Relaxed point defects in Ca2ZnO3 (Cmc21)

Each is one defect in a periodic cell, named by the atoms that it adds and removes. Nearby atoms may have rearranged, and its site needn't be the most stable one. Unless it was free, the lattice is the bulk crystal's, which may come from another functional.

One interstitial Ag atom (AgCa8O12Zn4), relaxed in r2SCAN with the lattice free:
25
Lattice="-0.0391 -5.9099 -0.0696 5.5954 2.9529 -5.9626 5.2899 -2.8721 5.6519" pbc="T T T"
O 5.823 -0.75 -5.193
Ca 7.476 -3.906 -3.251
Zn 5.697 -0.995 -3.251
Ca 3.754 -4.076 -3.249
O 3.75 -1.73 -3.137
O 5.713 0.866 -2.612
O 7.186 -1.871 -2.35
Ca 1.294 -4.577 -0.973
O 3.512 -3.942 -0.952
Zn 5.412 -4.813 -0.768
Ca 3.456 -1.715 -0.763
Ca 7.004 -1.766 -0.074
Ca 9.165 -4.595 -0.025
O 6.998 -4.02 0.012
Zn 0.238 -1.877 0.149
O 9.244 -1.013 0.072
O 5.104 -0.66 0.33
O 1.757 -0.682 0.375
Ag 3.46 -4.88 1.08
Ca 6.844 -4.064 2.217
Zn 5.094 -6.716 2.322
O 6.896 -1.828 2.414
O 3.907 -7.682 3.592
Ca 3.688 -3.999 3.731
O 5.686 -5.201 3.755

N in place of one O atom (Ca24NO35Zn12, charge +1, atomic moments summing to 1.5 μB), loosely relaxed in r2SCAN:
72
Lattice="0 0 -9.6619 5.6228 9.7244 0 5.6228 -9.7244 0" pbc="T T T"
Ca 1.842 1.082 -9.657
Ca 9.406 1.077 -9.656
O 3.893 -4.36 -9.627
O 7.349 -4.367 -9.627
O 9.519 -1.153 -9.615
O 1.723 -1.148 -9.614
O 3.878 2.082 -9.616
O 7.371 2.079 -9.616
O 5.623 -0.841 -9.409
O 5.625 5.618 -9.414
N 5.621 -7.15 -9.292
Zn 5.622 -1.05 -7.386
Zn 5.624 5.406 -7.39
Zn 5.622 -7.552 -7.241
Ca 3.813 -4.374 -7.243
Ca 7.431 -4.379 -7.243
O 3.891 -2.092 -7.202
O 7.35 -2.098 -7.201
Ca 1.791 -1.168 -7.237
Ca 9.451 -1.175 -7.238
O 1.702 1.157 -7.22
O 9.548 1.15 -7.219
Ca 3.832 2.093 -7.243
Ca 7.42 2.092 -7.243
O 3.886 4.382 -7.205
O 7.363 4.38 -7.205
O 5.62 -5.655 -6.994
O 5.625 0.854 -7.002
O 5.623 7.31 -7.002
Zn 5.623 1.053 -4.975
Zn 5.623 7.521 -4.977
Zn 5.619 -5.42 -4.946
O 3.909 -4.388 -4.795
O 7.333 -4.395 -4.795
Ca 3.828 -2.083 -4.833
Ca 7.415 -2.089 -4.832
O 9.52 -1.151 -4.791
O 1.723 -1.145 -4.79
Ca 1.825 1.134 -4.817
Ca 9.422 1.128 -4.816
O 3.894 2.096 -4.788
O 7.354 2.093 -4.788
Ca 3.823 4.393 -4.832
Ca 7.425 4.39 -4.832
O 5.622 -7.35 -4.637
O 5.623 -0.845 -4.585
O 5.625 5.625 -4.582
Zn 5.622 -7.539 -2.607
Zn 5.623 -1.049 -2.561
Zn 5.624 5.41 -2.558
Ca 3.809 -4.376 -2.427
Ca 7.435 -4.382 -2.426
O 3.891 -2.09 -2.376
O 7.351 -2.096 -2.375
Ca 1.79 -1.165 -2.424
Ca 9.452 -1.173 -2.425
Ca 3.829 2.091 -2.418
Ca 7.423 2.089 -2.418
O 3.89 4.38 -2.371
O 7.358 4.379 -2.372
O 9.548 1.148 -2.343
O 1.702 1.156 -2.343
O 5.619 -5.647 -2.18
O 5.625 0.854 -2.164
O 5.623 7.313 -2.162
Zn 5.618 -5.298 -0.161
Zn 5.623 1.054 -0.141
Zn 5.623 7.512 -0.145
Ca 3.827 -2.074 -0.004
Ca 7.415 -2.08 -0.004
Ca 3.826 4.39 -0.003
Ca 7.421 4.386 -0.003

N in place of one O atom (Ca24NO35Zn12, charge +3, atomic moments summing to 1.5 μB), loosely relaxed in r2SCAN:
72
Lattice="0 0 -9.6619 5.6228 9.7244 0 5.6228 -9.7244 0" pbc="T T T"
O 1.723 -1.068 -9.605
O 9.528 -1.066 -9.606
Ca 1.819 1.166 -9.61
Ca 9.428 1.169 -9.611
O 3.871 2.077 -9.594
O 7.374 2.075 -9.595
O 5.623 -0.869 -9.399
O 5.624 5.668 -9.393
N 5.622 -6.662 -8.867
O 5.625 -6.11 -7.709
Zn 5.622 -1.093 -7.389
Zn 5.623 5.457 -7.382
Ca 3.808 -4.421 -7.245
Ca 7.439 -4.418 -7.245
O 3.906 -2.187 -7.21
O 7.34 -2.184 -7.209
Ca 1.828 -1.202 -7.23
Ca 9.419 -1.202 -7.23
O 1.753 1.127 -7.184
O 9.495 1.129 -7.185
Ca 3.869 2.091 -7.224
Ca 7.378 2.089 -7.224
O 3.875 4.402 -7.21
O 7.371 4.401 -7.211
O 5.622 0.806 -6.993
O 5.624 7.35 -6.988
Zn 5.624 -8.034 -6.756
Zn 5.623 1.019 -4.963
Zn 5.624 7.546 -4.966
O 3.945 -4.479 -4.861
O 7.302 -4.476 -4.861
O 5.625 -7.387 -4.83
Ca 3.835 -2.115 -4.836
Ca 7.413 -2.111 -4.835
O 1.748 -1.147 -4.77
O 9.502 -1.146 -4.77
O 3.932 2.098 -4.767
O 7.314 2.097 -4.767
Ca 3.86 4.376 -4.838
Ca 7.387 4.375 -4.839
Ca 1.936 1.095 -4.738
Ca 9.311 1.096 -4.738
Zn 5.625 -5.422 -4.572
O 5.623 -0.878 -4.585
O 5.623 5.649 -4.587
Zn 5.625 -7.577 -2.653
Zn 5.623 -1.064 -2.565
Zn 5.623 5.465 -2.565
Ca 3.692 -4.353 -2.463
Ca 7.554 -4.349 -2.462
O 5.624 -5.612 -2.367
O 3.882 -2.111 -2.384
O 7.367 -2.107 -2.383
Ca 1.794 -1.139 -2.396
Ca 9.455 -1.138 -2.396
Ca 3.861 2.1 -2.386
Ca 7.386 2.098 -2.386
O 3.931 4.38 -2.369
O 7.314 4.379 -2.37
O 1.684 1.224 -2.324
O 9.565 1.225 -2.324
O 5.622 0.825 -2.137
O 5.624 7.354 -2.145
Zn 5.623 -5.008 -0.452
Zn 5.622 1.027 -0.122
Zn 5.625 7.562 -0.129
O 3.881 -4.383 -0.014
O 7.364 -4.383 -0.014
Ca 3.807 -2.052 -0.012
Ca 7.442 -2.05 -0.011
Ca 3.869 4.391 -0.002
Ca 7.377 4.389 -0.003

N in place of one O atom (Ca24NO35Zn12, atomic moments summing to 0.7 μB), loosely relaxed in r2SCAN:
72
Lattice="0 0 -9.6619 5.6228 9.7244 0 5.6228 -9.7244 0" pbc="T T T"
Ca 3.832 -2.069 -9.659
Ca 3.818 4.386 -9.657
O 7.349 -4.369 -9.626
O 3.902 -4.345 -9.621
O 1.727 -1.16 -9.607
O 9.516 -1.182 -9.617
Ca 1.804 1.105 -9.629
O 3.882 2.084 -9.611
O 7.34 2.113 -9.616
N 5.577 -7.281 -9.443
O 5.632 -0.832 -9.408
O 5.621 5.618 -9.414
Zn 5.669 -7.551 -7.424
Zn 5.632 -1.046 -7.384
Zn 5.623 5.413 -7.39
Ca 3.845 -4.387 -7.235
Ca 7.406 -4.407 -7.242
O 3.907 -2.091 -7.198
O 7.353 -2.105 -7.204
Ca 1.801 -1.175 -7.231
Ca 9.45 -1.15 -7.242
O 1.755 1.114 -7.179
O 9.539 1.158 -7.228
Ca 3.833 2.09 -7.236
Ca 7.433 2.102 -7.242
O 3.888 4.383 -7.201
O 7.368 4.395 -7.204
O 5.618 -5.664 -6.958
O 5.637 0.858 -6.997
O 5.617 7.316 -6.999
Zn 5.626 1.061 -4.972
Zn 5.624 7.53 -4.974
Zn 5.623 -5.45 -4.932
O 3.903 -4.371 -4.782
O 7.353 -4.383 -4.787
Ca 3.829 -2.082 -4.828
Ca 7.424 -2.09 -4.838
O 1.726 -1.149 -4.778
O 9.522 -1.147 -4.792
Ca 1.789 1.149 -4.81
Ca 9.449 1.151 -4.834
O 3.892 2.091 -4.78
O 7.352 2.112 -4.79
Ca 3.819 4.387 -4.829
Ca 7.433 4.409 -4.832
O 5.63 -0.842 -4.588
O 5.62 5.629 -4.583
O 5.618 -7.351 -4.545
Zn 5.628 -1.044 -2.562
Zn 5.624 5.416 -2.557
Zn 5.595 -7.539 -2.509
Ca 3.826 -4.366 -2.418
Ca 7.433 -4.382 -2.421
O 3.896 -2.073 -2.37
O 7.347 -2.092 -2.374
Ca 1.793 -1.151 -2.413
Ca 9.446 -1.168 -2.427
O 9.487 1.123 -2.377
Ca 3.811 2.088 -2.412
Ca 7.411 2.104 -2.425
O 3.898 4.379 -2.365
O 7.361 4.396 -2.371
O 1.714 1.145 -2.329
O 5.626 -5.606 -2.22
O 5.618 0.858 -2.168
O 5.626 7.319 -2.167
Zn 5.61 -5.397 -0.169
Zn 5.623 1.066 -0.14
Zn 5.625 7.518 -0.143
Ca 7.416 -2.091 -0.001
Ca 9.383 1.077 -0.025
Ca 7.434 4.408 -0.002

N in place of one O atom (Ca24NO35Zn12, charge +2, atomic moments summing to 0.7 μB), loosely relaxed in r2SCAN:
72
Lattice="0 0 -9.6619 5.6228 9.7244 0 5.6228 -9.7244 0" pbc="T T T"
Ca 3.85 4.407 -9.66
O 1.717 -1.066 -9.598
O 9.533 -1.065 -9.598
Ca 1.766 1.198 -9.579
Ca 9.481 1.2 -9.578
O 3.86 2.09 -9.591
O 7.385 2.089 -9.592
O 5.623 -0.84 -9.394
O 5.623 5.668 -9.394
N 5.625 -6.786 -8.943
O 5.625 -6.134 -7.71
Zn 5.622 -1.084 -7.385
Zn 5.623 5.448 -7.381
Ca 3.865 -4.464 -7.282
Ca 7.382 -4.462 -7.282
O 3.92 -2.197 -7.208
O 7.326 -2.195 -7.208
Ca 1.834 -1.218 -7.228
Ca 9.412 -1.216 -7.229
Ca 3.856 2.091 -7.226
Ca 7.39 2.09 -7.226
O 3.864 4.405 -7.212
O 7.383 4.404 -7.213
O 1.773 1.092 -7.147
O 9.475 1.094 -7.147
O 5.622 0.819 -6.989
O 5.623 7.34 -6.981
Zn 5.625 -7.949 -6.834
Zn 5.623 1.038 -4.958
Zn 5.624 7.538 -4.959
O 3.952 -4.469 -4.868
O 7.295 -4.466 -4.868
O 5.624 -7.398 -4.809
Ca 3.834 -2.124 -4.841
Ca 7.413 -2.121 -4.84
O 1.746 -1.163 -4.757
O 9.503 -1.162 -4.757
Ca 1.917 1.089 -4.758
Ca 9.33 1.089 -4.757
O 3.923 2.106 -4.76
O 7.324 2.106 -4.761
Ca 3.836 4.391 -4.842
Ca 7.41 4.391 -4.842
Zn 5.625 -5.434 -4.569
O 5.622 -0.867 -4.591
O 5.623 5.635 -4.588
Zn 5.625 -7.571 -2.665
Zn 5.624 -1.05 -2.567
Zn 5.623 5.461 -2.565
O 5.624 -5.606 -2.414
Ca 3.725 -4.334 -2.435
Ca 7.522 -4.332 -2.434
O 3.884 -2.085 -2.387
O 7.364 -2.084 -2.386
Ca 1.797 -1.129 -2.38
Ca 9.451 -1.126 -2.381
Ca 3.844 2.106 -2.374
Ca 7.403 2.105 -2.374
O 3.917 4.392 -2.372
O 7.329 4.391 -2.373
O 1.682 1.218 -2.322
O 9.566 1.22 -2.322
O 5.623 0.844 -2.144
O 5.623 7.354 -2.148
Zn 5.624 -5.187 -0.41
Zn 5.622 1.054 -0.123
Zn 5.624 7.567 -0.126
O 3.881 -4.345 -0.04
O 7.366 -4.343 -0.04
Ca 3.816 -2.045 -0.004
Ca 7.432 -2.042 -0.003
Ca 7.396 4.407 0.001

N in place of one O atom (Ca48NO71Zn24, charge -1), relaxed in r2SCAN:
144
Lattice="0 12.9659 0 11.2456 6.4829 0 0 0 -14.4928" pbc="T T T"
Ca 3.795 4.384 -14.487
Ca 7.401 4.368 -14.479
O 1.727 5.381 -14.457
Ca 1.801 7.647 -14.485
Ca 3.845 10.851 -14.479
Ca 7.451 10.866 -14.487
O 9.519 11.865 -14.457
Ca 9.445 14.13 -14.485
O 3.898 8.569 -14.431
O 7.303 8.585 -14.433
O 1.745 11.748 -14.434
O 3.942 15.069 -14.433
O 7.348 15.051 -14.431
O 9.5 18.231 -14.434
O 5.606 5.618 -14.229
O 0 8.866 -14.221
O 5.64 12.101 -14.229
Zn 0 2.205 -12.5
Zn 5.614 5.417 -12.204
Zn 0 8.658 -12.2
Zn 5.632 11.9 -12.204
Ca 1.777 5.318 -12.09
Ca 3.823 8.562 -12.059
Ca 7.429 8.572 -12.073
Ca 1.8 11.809 -12.072
Ca 9.469 11.8 -12.09
Ca 7.423 15.045 -12.059
Ca 3.817 15.055 -12.074
Ca 9.446 18.291 -12.072
O 1.74 1.13 -12.036
O 3.88 4.387 -12.017
O 7.341 4.373 -12.016
O 1.728 7.618 -12.011
O 9.505 7.612 -12.036
O 3.905 10.856 -12.016
O 7.366 10.87 -12.017
O 9.517 14.1 -12.011
O 0 4.044 -11.805
O 5.627 7.322 -11.812
O 0 10.562 -11.807
O 5.619 13.804 -11.812
Zn 0 4.259 -9.806
Zn 5.632 7.528 -9.788
Zn 0 10.767 -9.785
Zn 5.613 14.011 -9.788
Ca 1.778 1.158 -9.678
Ca 9.468 7.64 -9.678
Ca 3.803 4.384 -9.646
Ca 7.426 4.389 -9.649
O 1.714 5.326 -9.594
Ca 1.802 7.612 -9.644
O 3.899 8.574 -9.604
O 7.358 8.573 -9.602
Ca 3.82 10.872 -9.649
Ca 7.443 10.867 -9.646
O 1.727 11.822 -9.603
O 9.532 11.809 -9.594
Ca 9.444 14.095 -9.644
O 3.888 15.056 -9.602
O 7.347 15.057 -9.604
O 9.519 18.305 -9.603
O 5.615 5.621 -9.406
O 0 8.859 -9.405
O 5.631 12.104 -9.406
O 0 2.392 -9.328
Zn 5.615 5.419 -7.379
Zn 0 8.663 -7.378
Zn 5.63 11.901 -7.379
Zn 0 2.179 -7.325
O 1.728 1.136 -7.163
O 3.888 4.38 -7.189
O 7.347 4.381 -7.195
Ca 1.776 5.312 -7.206
O 1.729 7.62 -7.193
O 9.518 7.618 -7.163
Ca 3.825 8.569 -7.24
Ca 7.442 8.566 -7.225
O 3.899 10.864 -7.195
O 7.358 10.863 -7.189
Ca 1.801 11.825 -7.229
Ca 9.469 11.794 -7.206
O 9.517 14.102 -7.193
Ca 3.804 15.049 -7.225
Ca 7.42 15.052 -7.24
Ca 9.444 18.308 -7.229
O 5.628 7.327 -7.001
O 0 10.572 -7.004
O 5.617 13.81 -7.001
O 0 4.064 -6.877
Zn 5.628 7.536 -4.971
Zn 0 10.776 -4.971
Zn 5.617 14.019 -4.971
Ca 1.784 1.148 -4.761
Zn 0 4.257 -4.813
Ca 3.818 4.385 -4.816
Ca 7.419 4.39 -4.828
O 1.749 5.356 -4.771
Ca 1.805 7.635 -4.827
Ca 9.462 7.631 -4.762
O 3.902 8.581 -4.785
O 7.343 8.58 -4.777
Ca 3.827 10.873 -4.828
Ca 7.428 10.868 -4.816
O 1.731 11.8 -4.78
O 9.497 11.839 -4.771
Ca 9.441 14.119 -4.827
O 3.903 15.063 -4.777
O 7.343 15.064 -4.785
O 9.515 18.282 -4.78
O 5.62 5.633 -4.586
O 0 8.871 -4.594
O 5.626 12.116 -4.586
O 0 2.357 -4.428
Zn 5.619 5.416 -2.554
Zn 0 8.674 -2.563
Zn 5.626 11.899 -2.554
O 1.813 1.084 -2.372
O 3.901 4.383 -2.362
O 7.332 4.371 -2.363
Ca 1.822 5.376 -2.404
O 9.432 7.567 -2.372
O 1.736 7.667 -2.369
Ca 3.831 8.575 -2.411
Ca 7.406 8.572 -2.403
O 3.913 10.853 -2.363
O 7.344 10.866 -2.362
Ca 1.814 11.79 -2.406
Ca 9.424 11.858 -2.404
O 9.51 14.15 -2.369
Ca 3.84 15.054 -2.403
Ca 7.415 15.058 -2.411
Ca 9.432 18.272 -2.406
Zn 0 2.19 -2.258
O 0 4.205 -2.312
O 5.61 7.313 -2.16
O 0 10.568 -2.164
O 5.636 13.796 -2.16
Zn 0 4.258 -0.21
Zn 5.613 7.516 -0.13
Zn 0 10.76 -0.136
Zn 5.632 14 -0.13
Ca 1.857 1.089 -0.013
N 0.001 2.348 -0.013
Ca 9.389 7.572 -0.013

Na in place of one Ca atom (Ca23NaO36Zn12, charge +1), loosely relaxed in r2SCAN:
72
Lattice="0 0 -9.6619 5.6228 9.7244 0 5.6228 -9.7244 0" pbc="T T T"
Ca 7.137 -2.363 -9.656
Ca 3.639 -1.732 -9.653
Na 1.969 1.976 -9.657
Ca 3.981 4.573 -9.655
Zn 5.39 -5.224 -9.637
O 7.322 -4.704 -9.642
O 3.821 -4.002 -9.642
O 9.27 -1.536 -9.631
Ca 9.65 0.708 -9.636
O 7.709 1.978 -9.615
O 4.292 2.336 -9.622
Ca 7.573 4.303 -9.644
O 5.601 -0.805 -9.395
O 0.607 0.233 -9.36
O 5.878 5.652 -9.388
O 5.236 -5.769 -7.697
Zn 5.536 -1.011 -7.363
Zn 5.808 5.509 -7.354
Ca 7.324 -4.796 -7.262
Ca 3.728 -4.065 -7.268
Ca 1.515 -0.588 -7.289
Ca 4.107 2.251 -7.274
O 7.042 -2.454 -7.204
O 3.622 -1.729 -7.203
Ca 9.26 -1.538 -7.231
O 9.723 0.826 -7.192
Ca 7.712 2.043 -7.243
O 7.459 4.359 -7.174
O 3.978 4.595 -7.197
O 1.846 1.796 -7.09
Zn 5.543 -7.561 -6.999
O 5.857 0.873 -6.991
O 5.707 7.434 -7.022
Zn 5.807 1.066 -4.96
Zn 5.664 7.603 -5
O 5.418 -7.281 -4.774
Zn 5.395 -5.378 -4.816
O 7.238 -4.752 -4.808
O 3.928 -4.157 -4.81
Ca 7.102 -2.383 -4.839
Ca 3.525 -1.786 -4.834
O 9.29 -1.556 -4.805
O 1.449 -0.656 -4.785
Ca 9.543 0.75 -4.807
Ca 1.963 1.642 -4.791
O 7.621 1.972 -4.765
O 4.193 2.303 -4.772
Ca 7.553 4.284 -4.814
Ca 3.966 4.602 -4.826
O 5.517 -0.844 -4.604
O 5.889 5.717 -4.597
Zn 5.537 -7.557 -2.616
Zn 5.522 -1.018 -2.577
Zn 5.804 5.501 -2.572
O 1.83 1.716 -2.451
Ca 7.321 -4.781 -2.364
Ca 3.73 -4.074 -2.357
O 7.022 -2.453 -2.39
O 3.61 -1.744 -2.378
Ca 9.229 -1.541 -2.445
Ca 1.521 -0.641 -2.398
O 9.747 0.791 -2.39
Ca 7.727 2.038 -2.386
Ca 4.106 2.239 -2.366
O 7.45 4.359 -2.364
O 3.978 4.593 -2.386
O 5.871 0.856 -2.174
O 5.667 7.413 -2.171
O 5.243 -5.772 -1.911
Zn 5.496 7.45 -0.183
Zn 5.863 1.085 -0.134
O 1.505 -0.913 0.001
